Relaxed structures from a DFT study of Sn at the Σ13 (431)[-111] symmetric tilt grain boundary in bcc Mo

They can include metastable forms and reference structures, such as a clean host or a free molecule. Learned potentials proposed many of the starting structures, and made any amorphous part.

A periodic cell (Mo159Sn), relaxed in r2SCAN with the first 24 atoms held:
160
Lattice="10.9146 0 0 -4.5478 9.2756 0 0 0 25.2111" pbc="T T T"
Mo 1.447 1.663 0.618
Mo 4.175 1.663 0.618
Mo 6.904 1.663 0.618
Mo 9.633 1.663 0.618
Mo -2.049 4.208 0.898
Mo 0.68 4.208 0.898
Mo 3.409 4.208 0.898
Mo 6.138 4.208 0.898
Mo -2.865 6.838 1.715
Mo -0.137 6.838 1.715
Mo 2.592 6.838 1.715
Mo 5.321 6.838 1.715
Mo -0.591 2.2 23.496
Mo 2.138 2.2 23.496
Mo 4.866 2.2 23.496
Mo 7.595 2.2 23.496
Mo -4.323 8.845 24.313
Mo -1.594 8.845 24.313
Mo 1.135 8.845 24.313
Mo 3.864 8.845 24.313
Mo -0.827 6.301 24.593
Mo 1.902 6.301 24.593
Mo 4.63 6.301 24.593
Mo 7.359 6.301 24.593
Mo -3.899 9.244 2.333
Mo -1.164 9.241 2.33
Mo 1.559 9.245 2.328
Mo 4.287 9.239 2.322
Mo -0.269 2.515 2.942
Mo 2.462 2.515 2.94
Mo 5.19 2.516 2.94
Mo 7.918 2.517 2.943
Mo -1.127 4.976 3.454
Mo 1.603 4.976 3.458
Mo 4.328 4.973 3.458
Mo 7.058 4.976 3.454
Mo -2.059 7.478 4.156
Mo 0.674 7.474 4.16
Mo 3.403 7.484 4.155
Mo 6.128 7.477 4.161
Mo 1.58 0.705 4.769
Mo 4.295 0.709 4.784
Mo 7.034 0.706 4.77
Mo 9.759 0.707 4.766
Mo 0.654 3.211 5.36
Mo 3.387 3.206 5.368
Mo 6.109 3.208 5.374
Mo 8.833 3.212 5.369
Mo -0.236 5.704 5.963
Mo 2.502 5.694 5.969
Mo 5.225 5.693 5.968
Mo 7.964 5.689 5.975
Mo -3.894 8.193 6.624
Mo -1.156 8.201 6.626
Mo 1.568 8.201 6.633
Mo 4.289 8.197 6.634
Mo -0.253 1.4 7.16
Mo 5.238 1.415 7.223
Mo 7.945 1.41 7.218
Mo 2.488 1.423 7.254
Mo -1.136 3.906 7.839
Mo 4.32 3.92 7.831
Mo 7.032 3.926 7.827
Mo 1.602 3.974 7.784
Mo -2.061 6.421 8.444
Mo 0.67 6.434 8.446
Mo 6.122 6.414 8.447
Mo 3.412 6.436 8.454
Mo -2.959 8.836 9.128
Mo -0.242 8.919 9.143
Mo 2.465 8.916 9.151
Mo 5.205 8.933 9.165
Sn 0.681 2.096 9.684
Mo 3.484 2.105 9.674
Mo 6.155 2.106 9.662
Mo 8.816 2.099 9.654
Mo -0.231 4.719 10.282
Mo 2.517 4.655 10.277
Mo 5.251 4.654 10.285
Mo 7.964 4.657 10.28
Mo 4.202 7.043 10.902
Mo 6.946 7.039 10.904
Mo -1.242 7.064 10.91
Mo 1.492 7.072 10.902
Mo 2.475 0.408 11.661
Mo 5.218 0.407 11.71
Mo 7.926 0.412 11.719
Mo 10.63 0.367 11.765
Mo -0.969 2.959 11.975
Mo 4.475 2.964 12.009
Mo 7.185 2.963 11.998
Mo 1.789 2.99 12.057
Mo -3.266 7.604 13.23
Mo -0.548 7.631 13.234
Mo 2.184 7.612 13.236
Mo 4.91 7.604 13.238
Mo 0.215 5.074 13.515
Mo 2.956 5.062 13.526
Mo 5.684 5.063 13.514
Mo 8.423 5.058 13.501
Mo 1.049 2.444 14.346
Mo 3.779 2.441 14.348
Mo 6.507 2.436 14.334
Mo 9.234 2.437 14.31
Mo 2.067 0.034 14.94
Mo 7.527 0.029 14.946
Mo 10.254 0.032 14.942
Mo 4.801 0.037 14.954
Mo -1.56 6.758 15.556
Mo 1.166 6.758 15.555
Mo 3.896 6.758 15.56
Mo 6.629 6.755 15.552
Mo -0.705 4.299 16.065
Mo 2.025 4.301 16.076
Mo 4.757 4.299 16.074
Mo 7.487 4.297 16.067
Mo 0.221 1.793 16.775
Mo 2.956 1.794 16.78
Mo 5.688 1.795 16.778
Mo 8.415 1.793 16.771
Mo -3.405 8.566 17.385
Mo -0.678 8.568 17.389
Mo 2.052 8.566 17.391
Mo 4.781 8.565 17.386
Mo -2.484 6.062 17.988
Mo 0.243 6.063 17.988
Mo 2.972 6.064 17.991
Mo 5.703 6.062 17.988
Mo -1.605 3.576 18.579
Mo 1.123 3.576 18.581
Mo 3.853 3.576 18.582
Mo 6.583 3.576 18.581
Mo 2.057 1.063 19.249
Mo 7.517 1.062 19.25
Mo 10.244 1.063 19.249
Mo 4.787 1.063 19.251
Mo -1.611 7.851 19.839
Mo 1.118 7.851 19.84
Mo 3.848 7.851 19.84
Mo 6.575 7.851 19.839
Mo -0.689 5.348 20.441
Mo 2.039 5.348 20.441
Mo 4.768 5.347 20.441
Mo 7.498 5.348 20.441
Mo 0.226 2.844 21.055
Mo 2.955 2.844 21.056
Mo 5.684 2.844 21.055
Mo 8.412 2.844 21.055
Mo 1.155 0.34 21.759
Mo 3.884 0.339 21.759
Mo 6.613 0.34 21.759
Mo 9.342 0.34 21.759
Mo -2.537 7.157 22.271
Mo 0.192 7.156 22.271
Mo 2.921 7.156 22.27
Mo 5.65 7.156 22.271
Mo -1.617 4.606 22.885
Mo 1.112 4.606 22.885
Mo 3.84 4.606 22.884
Mo 6.569 4.606 22.885

A slab (Mo159Sn), relaxed in r2SCAN with the first 24 atoms held:
160
Lattice="10.9146 0 0 -4.5478 9.2756 0 0 0 36.94" pbc="T T F"
Mo -0.585 2.224 16.757
Mo 2.144 2.224 16.757
Mo 4.873 2.224 16.757
Mo 7.601 2.224 16.757
Mo -4.319 8.871 17.565
Mo -1.59 8.871 17.565
Mo 1.139 8.871 17.565
Mo 3.868 8.871 17.565
Mo -0.819 6.332 17.856
Mo 1.911 6.332 17.856
Mo 4.639 6.332 17.856
Mo 7.368 6.332 17.856
Mo 1.452 1.682 19.084
Mo 4.18 1.682 19.084
Mo 6.909 1.682 19.084
Mo 9.638 1.682 19.084
Mo -2.052 4.222 19.363
Mo 0.677 4.222 19.363
Mo 3.405 4.222 19.363
Mo 6.134 4.222 19.363
Mo -2.862 6.845 20.187
Mo -0.134 6.845 20.187
Mo 2.595 6.845 20.187
Mo 5.324 6.845 20.187
Mo -3.423 7.445 6.495
Mo -0.694 7.445 6.495
Mo 2.035 7.445 6.495
Mo 4.763 7.445 6.495
Mo 0.179 5.026 7.018
Mo 2.907 5.026 7.018
Mo 5.636 5.026 7.018
Mo 8.365 5.026 7.018
Mo 1.141 2.524 7.618
Mo 3.869 2.524 7.618
Mo 6.598 2.524 7.618
Mo 9.326 2.524 7.618
Mo 2.033 0.049 8.11
Mo 4.761 0.049 8.11
Mo 7.49 0.049 8.11
Mo 10.219 0.049 8.11
Mo -1.568 6.811 8.77
Mo 1.161 6.811 8.769
Mo 3.89 6.811 8.769
Mo 6.618 6.811 8.769
Mo -0.681 4.309 9.372
Mo 2.048 4.309 9.372
Mo 4.777 4.309 9.372
Mo 7.506 4.309 9.372
Mo 0.263 1.81 9.999
Mo 2.991 1.81 9.998
Mo 5.72 1.81 9.998
Mo 8.449 1.81 9.998
Mo -3.395 8.607 10.602
Mo -0.667 8.607 10.602
Mo 2.062 8.607 10.602
Mo 4.791 8.607 10.602
Mo -2.493 6.095 11.257
Mo 0.236 6.095 11.257
Mo 2.965 6.095 11.256
Mo 5.693 6.095 11.257
Mo -1.598 3.586 11.849
Mo 1.131 3.586 11.849
Mo 3.859 3.586 11.849
Mo 6.588 3.586 11.849
Mo 2.063 1.082 12.498
Mo 4.791 1.082 12.498
Mo 7.52 1.082 12.499
Mo 10.248 1.082 12.498
Mo -1.614 7.885 13.09
Mo 1.115 7.885 13.09
Mo 3.844 7.885 13.09
Mo 6.572 7.885 13.09
Mo -0.675 5.378 13.701
Mo 2.054 5.378 13.701
Mo 4.783 5.378 13.701
Mo 7.511 5.378 13.701
Mo 0.237 2.873 14.312
Mo 2.965 2.873 14.312
Mo 5.694 2.873 14.312
Mo 8.422 2.873 14.312
Mo 1.163 0.368 15.007
Mo 3.892 0.368 15.008
Mo 6.621 0.368 15.008
Mo 9.349 0.368 15.008
Mo -2.529 7.182 15.521
Mo 0.2 7.182 15.521
Mo 2.928 7.182 15.522
Mo 5.657 7.182 15.521
Mo -1.609 4.631 16.149
Mo 1.12 4.632 16.149
Mo 3.849 4.631 16.149
Mo 6.577 4.631 16.149
Mo -3.888 9.255 20.789
Mo -1.164 9.258 20.798
Mo 1.567 9.256 20.794
Mo 4.298 9.257 20.8
Mo -0.262 2.534 21.415
Mo 2.465 2.532 21.417
Mo 5.193 2.532 21.415
Mo 7.922 2.533 21.415
Mo -1.115 4.99 21.931
Mo 1.614 4.992 21.933
Mo 4.341 4.993 21.933
Mo 7.07 4.99 21.934
Mo -2.044 7.497 22.629
Mo 0.685 7.495 22.629
Mo 3.412 7.493 22.626
Mo 6.146 7.495 22.627
Mo 1.585 0.73 23.246
Mo 4.319 0.726 23.241
Mo 7.044 0.728 23.237
Mo 9.774 0.721 23.229
Mo 3.382 3.232 23.85
Mo 6.109 3.232 23.846
Mo 8.843 3.228 23.848
Mo 0.654 3.233 23.855
Mo -0.22 5.704 24.442
Mo 2.509 5.705 24.449
Mo 5.236 5.705 24.442
Mo 7.966 5.704 24.442
Mo -3.878 8.21 25.096
Mo -1.15 8.207 25.087
Mo 1.581 8.203 25.086
Mo 4.316 8.22 25.086
Mo -0.223 1.45 25.702
Mo 2.501 1.444 25.686
Mo 5.224 1.446 25.69
Mo 7.961 1.443 25.678
Mo -1.13 3.957 26.339
Mo 1.606 3.957 26.335
Mo 4.326 3.955 26.334
Mo 7.054 3.959 26.329
Mo -2.012 6.427 26.95
Mo 0.703 6.433 26.942
Mo 3.445 6.439 26.94
Mo 6.161 6.44 26.941
Mo -2.951 8.922 27.57
Mo -0.233 8.929 27.554
Mo 2.497 8.929 27.556
Mo 5.229 8.942 27.579
Mo 0.669 2.152 28.139
Mo 3.391 2.16 28.196
Mo 6.151 2.158 28.159
Mo 8.849 2.157 28.157
Mo -0.216 4.63 28.835
Mo 2.51 4.716 28.802
Mo 5.216 4.67 28.827
Mo 7.932 4.681 28.82
Mo -1.139 7.141 29.327
Mo 1.58 7.151 29.312
Mo 4.333 7.173 29.329
Mo 7.028 7.154 29.31
Mo 2.504 0.305 29.892
Mo 5.198 0.358 29.91
Mo 7.887 0.382 29.924
Mo 10.678 0.422 29.92
Mo -1.291 2.817 30.426
Mo 4.327 2.783 30.422
Mo 7.002 2.791 30.453
Sn 1.491 2.9 30.863

A slab (Mo160Sn), relaxed in r2SCAN with the first 24 atoms held:
161
Lattice="10.9146 0 0 -4.5478 9.2756 0 0 0 36.94" pbc="T T F"
Mo -0.585 2.224 16.757
Mo 2.144 2.224 16.757
Mo 4.873 2.224 16.757
Mo 7.601 2.224 16.757
Mo -4.319 8.871 17.565
Mo -1.59 8.871 17.565
Mo 1.139 8.871 17.565
Mo 3.868 8.871 17.565
Mo -0.819 6.332 17.856
Mo 1.911 6.332 17.856
Mo 4.639 6.332 17.856
Mo 7.368 6.332 17.856
Mo 1.452 1.682 19.084
Mo 4.18 1.682 19.084
Mo 6.909 1.682 19.084
Mo 9.638 1.682 19.084
Mo -2.052 4.222 19.363
Mo 0.677 4.222 19.363
Mo 3.405 4.222 19.363
Mo 6.134 4.222 19.363
Mo -2.862 6.845 20.187
Mo -0.134 6.845 20.187
Mo 2.595 6.845 20.187
Mo 5.324 6.845 20.187
Mo -3.422 7.448 6.495
Mo -0.693 7.448 6.495
Mo 2.036 7.448 6.495
Mo 4.764 7.448 6.494
Mo 0.18 5.028 7.017
Mo 2.908 5.028 7.017
Mo 5.637 5.028 7.017
Mo 8.366 5.029 7.017
Mo 1.141 2.527 7.618
Mo 3.87 2.527 7.618
Mo 6.599 2.527 7.618
Mo 9.327 2.527 7.618
Mo 2.033 0.052 8.109
Mo 4.762 0.052 8.11
Mo 7.491 0.052 8.109
Mo 10.219 0.052 8.109
Mo -1.567 6.813 8.769
Mo 1.162 6.813 8.769
Mo 3.89 6.813 8.769
Mo 6.619 6.813 8.769
Mo -0.68 4.311 9.372
Mo 2.049 4.311 9.372
Mo 4.777 4.311 9.372
Mo 7.506 4.311 9.372
Mo 0.263 1.812 9.998
Mo 2.992 1.812 9.998
Mo 5.721 1.812 9.998
Mo 8.449 1.812 9.998
Mo -3.395 8.609 10.602
Mo -0.666 8.609 10.602
Mo 2.062 8.609 10.602
Mo 4.791 8.609 10.602
Mo -2.492 6.097 11.256
Mo 0.236 6.097 11.256
Mo 2.965 6.097 11.256
Mo 5.694 6.097 11.256
Mo -1.598 3.587 11.849
Mo 1.131 3.587 11.849
Mo 3.86 3.587 11.849
Mo 6.588 3.587 11.849
Mo 2.063 1.083 12.498
Mo 4.792 1.083 12.498
Mo 7.52 1.083 12.498
Mo 10.249 1.083 12.498
Mo -1.614 7.886 13.09
Mo 1.115 7.886 13.09
Mo 3.844 7.886 13.09
Mo 6.572 7.886 13.09
Mo -0.674 5.379 13.7
Mo 2.054 5.38 13.7
Mo 4.783 5.379 13.701
Mo 7.512 5.38 13.701
Mo 0.237 2.874 14.312
Mo 2.965 2.874 14.312
Mo 5.694 2.874 14.312
Mo 8.423 2.874 14.312
Mo 1.164 0.369 15.007
Mo 3.892 0.369 15.008
Mo 6.621 0.369 15.008
Mo 9.35 0.369 15.008
Mo -2.529 7.183 15.521
Mo 0.199 7.182 15.522
Mo 2.928 7.182 15.521
Mo 5.657 7.183 15.521
Mo -1.609 4.632 16.149
Mo 1.12 4.631 16.148
Mo 3.849 4.632 16.148
Mo 6.577 4.632 16.149
Mo -3.889 9.255 20.793
Mo -1.16 9.255 20.793
Mo 1.567 9.256 20.794
Mo 4.296 9.255 20.793
Mo -0.263 2.531 21.416
Mo 2.468 2.532 21.415
Mo 5.195 2.533 21.416
Mo 7.923 2.532 21.415
Mo -1.116 4.991 21.931
Mo 1.612 4.992 21.933
Mo 4.341 4.991 21.93
Mo 7.069 4.991 21.928
Mo -2.044 7.497 22.63
Mo 0.685 7.496 22.63
Mo 3.412 7.496 22.63
Mo 6.141 7.496 22.629
Mo 1.591 0.726 23.239
Mo 4.319 0.725 23.239
Mo 7.047 0.725 23.236
Mo 9.775 0.727 23.238
Mo 0.659 3.232 23.845
Mo 3.383 3.231 23.848
Mo 8.838 3.235 23.847
Mo 6.108 3.232 23.85
Mo -0.218 5.707 24.441
Mo 2.512 5.704 24.445
Mo 5.237 5.706 24.441
Mo 7.964 5.709 24.438
Mo -3.88 8.21 25.09
Mo -1.151 8.209 25.094
Mo 1.577 8.209 25.098
Mo 4.31 8.21 25.091
Mo -0.22 1.442 25.686
Mo 2.504 1.444 25.685
Mo 5.228 1.446 25.682
Mo 7.957 1.44 25.691
Mo -1.137 3.946 26.314
Mo 1.603 3.956 26.335
Mo 4.32 3.959 26.347
Mo 7.047 3.959 26.337
Mo -2.023 6.441 26.937
Mo 0.711 6.436 26.936
Mo 3.434 6.443 26.947
Mo 6.163 6.44 26.939
Mo -2.954 8.924 27.576
Mo -0.228 8.932 27.579
Mo 5.228 8.937 27.574
Mo 2.504 8.95 27.559
Mo 0.699 2.147 28.169
Mo 3.424 2.156 28.169
Mo 6.154 2.158 28.174
Mo 8.875 2.156 28.159
Mo -0.291 4.638 28.732
Mo 5.191 4.675 28.833
Mo 7.916 4.667 28.802
Mo 2.487 4.68 28.88
Mo 7.049 7.142 29.316
Mo 4.316 7.16 29.33
Mo -1.135 7.129 29.385
Mo 1.606 7.165 29.362
Mo 2.462 0.331 29.935
Mo 5.165 0.38 29.928
Mo 7.92 0.391 29.919
Mo 10.634 0.412 29.936
Mo 7.058 2.815 30.438
Mo 1.61 2.782 30.469
Mo 4.279 2.788 30.458
Mo -1.156 2.862 30.473
Sn 0.618 5.339 31.294

A slab (Mo159Sn), relaxed in r2SCAN with the first 24 atoms held:
160
Lattice="10.9146 0 0 -4.5478 9.2756 0 0 0 36.94" pbc="T T F"
Mo -0.585 2.224 16.757
Mo 2.144 2.224 16.757
Mo 4.873 2.224 16.757
Mo 7.601 2.224 16.757
Mo -4.319 8.871 17.565
Mo -1.59 8.871 17.565
Mo 1.139 8.871 17.565
Mo 3.868 8.871 17.565
Mo -0.819 6.332 17.856
Mo 1.911 6.332 17.856
Mo 4.639 6.332 17.856
Mo 7.368 6.332 17.856
Mo 1.452 1.682 19.084
Mo 4.18 1.682 19.084
Mo 6.909 1.682 19.084
Mo 9.638 1.682 19.084
Mo -2.052 4.222 19.363
Mo 0.677 4.222 19.363
Mo 3.405 4.222 19.363
Mo 6.134 4.222 19.363
Mo -2.862 6.845 20.187
Mo -0.134 6.845 20.187
Mo 2.595 6.845 20.187
Mo 5.324 6.845 20.187
Mo -3.419 7.452 6.494
Mo -0.691 7.452 6.495
Mo 2.038 7.452 6.495
Mo 4.766 7.452 6.495
Mo 0.182 5.033 7.017
Mo 2.911 5.033 7.017
Mo 5.639 5.033 7.017
Mo 8.368 5.033 7.017
Mo 1.144 2.531 7.618
Mo 3.872 2.531 7.618
Mo 6.601 2.531 7.618
Mo 9.33 2.531 7.618
Mo 2.036 0.056 8.109
Mo 4.764 0.056 8.109
Mo 7.493 0.056 8.109
Mo 10.222 0.056 8.11
Mo -1.565 6.817 8.769
Mo 1.164 6.817 8.769
Mo 3.892 6.817 8.769
Mo 6.621 6.817 8.769
Mo -0.678 4.315 9.372
Mo 2.051 4.315 9.372
Mo 4.78 4.315 9.372
Mo 7.508 4.315 9.372
Mo 0.266 1.815 9.998
Mo 2.994 1.815 9.998
Mo 5.723 1.815 9.998
Mo 8.451 1.815 9.998
Mo -3.393 8.613 10.602
Mo -0.664 8.613 10.602
Mo 2.064 8.613 10.602
Mo 4.793 8.613 10.602
Mo -2.49 6.1 11.256
Mo 0.238 6.1 11.257
Mo 2.967 6.1 11.257
Mo 5.695 6.1 11.256
Mo -1.596 3.59 11.849
Mo 1.133 3.59 11.849
Mo 3.861 3.59 11.849
Mo 6.59 3.59 11.849
Mo 2.065 1.086 12.498
Mo 4.793 1.085 12.498
Mo 7.522 1.086 12.498
Mo 10.251 1.086 12.498
Mo -1.612 7.889 13.09
Mo 1.117 7.888 13.09
Mo 3.845 7.888 13.09
Mo 6.574 7.888 13.09
Mo -0.673 5.381 13.701
Mo 2.056 5.381 13.701
Mo 4.784 5.381 13.701
Mo 7.513 5.382 13.701
Mo 0.237 2.876 14.312
Mo 2.966 2.875 14.312
Mo 5.695 2.876 14.312
Mo 8.424 2.875 14.312
Mo 1.164 0.37 15.007
Mo 3.894 0.37 15.007
Mo 6.622 0.37 15.007
Mo 9.35 0.37 15.007
Mo -2.529 7.184 15.521
Mo 0.201 7.184 15.522
Mo 2.929 7.183 15.521
Mo 5.658 7.184 15.522
Mo -1.609 4.633 16.149
Mo 1.12 4.632 16.149
Mo 6.577 4.631 16.149
Mo 3.849 4.633 16.151
Mo -3.89 9.255 20.791
Mo -1.163 9.254 20.794
Mo 1.566 9.256 20.79
Mo 4.294 9.255 20.791
Mo -0.265 2.531 21.416
Mo 2.464 2.53 21.416
Mo 5.193 2.532 21.417
Mo 7.922 2.531 21.419
Mo -1.116 4.991 21.93
Mo 1.613 4.991 21.93
Mo 4.34 4.989 21.93
Mo 7.071 4.991 21.928
Mo -2.052 7.501 22.636
Mo 0.688 7.495 22.63
Mo 3.411 7.499 22.628
Mo 6.138 7.493 22.622
Mo 1.589 0.727 23.243
Mo 4.319 0.727 23.238
Mo 7.048 0.727 23.237
Mo 9.781 0.724 23.242
Mo 0.653 3.233 23.847
Mo 8.836 3.235 23.848
Mo 3.381 3.23 23.852
Mo 6.103 3.237 23.852
Mo -0.219 5.707 24.433
Mo 2.517 5.7 24.443
Mo 5.243 5.716 24.438
Mo 7.965 5.707 24.441
Mo -3.876 8.218 25.112
Mo -1.149 8.21 25.083
Mo 1.577 8.214 25.092
Mo 4.31 8.211 25.09
Mo -0.232 1.446 25.681
Mo 2.5 1.446 25.678
Mo 5.227 1.445 25.682
Mo 7.957 1.45 25.677
Mo -1.131 3.953 26.33
Mo 1.597 3.958 26.329
Mo 7.048 3.963 26.338
Mo 4.326 3.952 26.352
Mo -2.016 6.432 26.934
Mo 0.715 6.436 26.925
Mo 3.445 6.435 26.937
Mo 6.16 6.438 26.947
Mo -2.967 8.925 27.544
Mo -0.25 8.936 27.572
Mo 2.502 8.936 27.552
Mo 5.214 8.952 27.575
Mo 0.71 2.147 28.176
Mo 6.153 2.147 28.167
Mo 3.418 2.155 28.177
Mo 8.873 2.181 28.164
Mo -0.245 4.667 28.807
Mo 2.467 4.683 28.829
Mo 5.206 4.686 28.849
Mo 7.923 4.69 28.817
Mo -1.112 7.102 29.283
Mo 1.605 7.145 29.325
Mo 4.315 7.166 29.315
Mo 7.056 7.174 29.334
Mo 5.247 0.326 29.885
Mo 7.917 0.38 29.946
Mo 10.572 0.451 29.924
Mo 4.245 2.748 30.425
Mo 7.016 2.79 30.429
Mo 1.498 2.9 30.427
Sn 2.45 0.216 30.468
Mo -1.195 2.851 30.454
